Relaxed surfaces of Y3BiC (Cmcm)

Miller indices refer to the conventional cell with roughly a = 3.9 Å, b = 12.4 Å, c = 9.9 Å. A slab's termination, or an adsorbate's site, needn't be the most stable one. Unless it was free, the lattice is the bulk crystal's, which may come from another functional.

A (011) slab (6 Bi, 6 C and 18 Y atoms, net moment 5.5 μB), relaxed in r2SCAN:
30
Lattice="3.8859 0 0 0 16.1361 0 0 0 26.2155" pbc="T T F"
Y 0 15.128 7.86
Y 1.943 12.282 8.064
Y 0 3.603 8.728
Bi 1.943 1.085 9.192
Bi 1.943 9.249 9.2
C 0 13.218 9.217
C 1.943 5.079 9.303
Y 0 6.674 9.616
Y 1.943 14.221 10.623
Y 0 11.267 10.856
Y 1.943 4.153 11.53
Y 0 1.234 11.798
Y 1.943 8.755 12.454
Bi 0 6.241 13.025
C 1.943 2.191 13.108
C 0 10.259 13.108
Bi 0 14.278 13.191
Y 1.943 11.764 13.762
Y 0 3.149 14.417
Y 1.943 0.23 14.685
Y 0 9.252 15.36
Y 1.943 6.298 15.592
Y 0 13.845 16.599
C 1.943 15.44 16.912
Bi 1.943 3.298 17.024
C 0 7.301 16.998
Bi 1.943 11.27 17.015
Y 0 0.78 17.487
Y 1.943 8.237 18.151
Y 0 5.391 18.355

A (010) slab (8 Bi, 8 C and 24 Y atoms, net moment 7.9 μB), relaxed in r2SCAN:
40
Lattice="7.7717 0 0 0 9.7379 0 0 0 28.2094" pbc="T T F"
Bi 1.947 2.434 7.915
Bi 7.66 7.303 7.899
Y 5.859 5.191 9.323
Y 1.876 5.294 9.273
Y 1.876 9.312 9.273
Y 5.859 9.416 9.323
Y 0.041 2.434 10.436
Y 3.847 2.434 10.398
C 7.744 0.025 10.91
C 7.744 4.844 10.91
C 3.909 4.883 10.869
C 3.909 9.724 10.869
Y 7.738 7.303 11.403
Y 3.904 7.303 11.499
Y 1.94 0.37 12.459
Y 5.828 0.432 12.484
Y 5.828 4.437 12.484
Y 1.94 4.499 12.459
Bi 0.031 2.434 14.107
Bi 3.864 2.434 14.109
Bi 1.912 7.303 14.103
Bi 5.851 7.303 14.1
Y 3.887 5.301 15.725
Y 3.887 9.306 15.725
Y 0.003 5.239 15.75
Y 0.003 9.367 15.75
Y 5.811 2.434 16.71
Y 1.976 2.434 16.807
C 5.805 0.014 17.34
C 1.97 4.894 17.299
C 5.805 4.855 17.34
C 1.97 9.713 17.299
Y 1.902 7.303 17.773
Y 5.868 7.303 17.812
Y 3.856 0.322 18.886
Y 0.067 0.426 18.937
Y 0.067 4.443 18.937
Y 3.856 4.547 18.886
Bi 2.055 2.434 20.31
Bi 7.768 7.303 20.295

A (131) slab (16 Bi, 16 C and 48 Y atoms, net moment 15.1 μB), relaxed in r2SCAN:
80
Lattice="10.4846 0 0 -4.3206 16.816 0 0 0 26.3458" pbc="T T F"
Y -0.432 2.871 8.343
Y -2.579 11.095 8.358
Bi 1.077 5.55 8.533
Bi -1.014 13.725 8.71
Bi 6.134 5.22 8.817
Y 0.253 8.538 8.818
Bi 4.112 13.696 8.838
Y -1.828 16.794 8.805
Y 3.561 7.434 8.88
Y 1.493 15.764 8.948
C 1.293 1.819 9.188
C 4.562 0.947 9.305
Y 3.183 3.279 9.29
C 2.342 9.427 9.295
Y 6.661 2.212 9.383
Y 1.324 11.808 9.445
Y 4.546 10.613 9.465
Y 9.32 0.049 9.97
Y 7.071 8.293 9.964
C 8.887 2.439 10.431
C 6.873 10.758 10.38
Y 8.669 4.844 10.911
Y 6.58 13.201 10.903
Y 0.817 2.312 11.461
Y -1.293 10.805 11.511
Y 4.223 1.195 11.646
Bi -0.655 7.667 11.67
Y 2.088 9.622 11.698
Bi -2.753 15.984 11.728
C 3.054 3.457 11.758
Bi 4.604 7.652 11.819
Bi 2.525 16.056 11.84
Y 1.891 5.686 11.932
C 0.932 11.891 11.852
Y 5.298 4.538 12.034
Y -0.16 14.082 12.029
Y 3.241 12.918 12.094
Y 7.88 2.189 12.713
Y 5.771 10.597 12.743
C 7.587 4.634 13.148
C 5.462 13.069 13.198
Y 7.277 7.106 13.602
Y 5.168 15.515 13.633
Y 2.723 3.621 14.316
Y -0.677 4.785 14.252
Y -2.735 13.165 14.312
Y 0.673 12.017 14.414
Bi 0.038 1.647 14.506
C 1.632 5.813 14.494
Bi -2.04 10.052 14.527
Bi 5.317 1.72 14.617
Y 0.476 8.081 14.647
C -0.491 14.246 14.587
Bi 3.218 10.036 14.676
Y -1.66 16.508 14.7
Y 3.856 6.898 14.835
Y 1.746 15.391 14.885
Y 6.468 4.502 15.443
Y 4.379 12.859 15.435
C 4.161 15.264 15.914
C 6.175 6.945 15.966
Y 8.048 0.838 16.376
Y 5.977 9.41 16.382
Y 1.239 5.895 16.901
Y 8.502 7.09 16.881
Y 6.388 15.491 16.962
C -1.999 16.757 17.041
C 0.222 8.276 17.051
Y -0.619 14.424 17.056
C 1.271 15.885 17.158
Y 1.071 1.94 17.398
Y 4.391 0.91 17.541
Bi 8.936 4.008 17.508
Y 2.311 9.165 17.528
Y -0.998 10.269 17.465
Bi 6.914 12.483 17.529
Bi 3.577 3.978 17.636
Bi 1.486 12.153 17.813
Y 5.142 6.608 17.988
Y 2.996 14.832 18.002
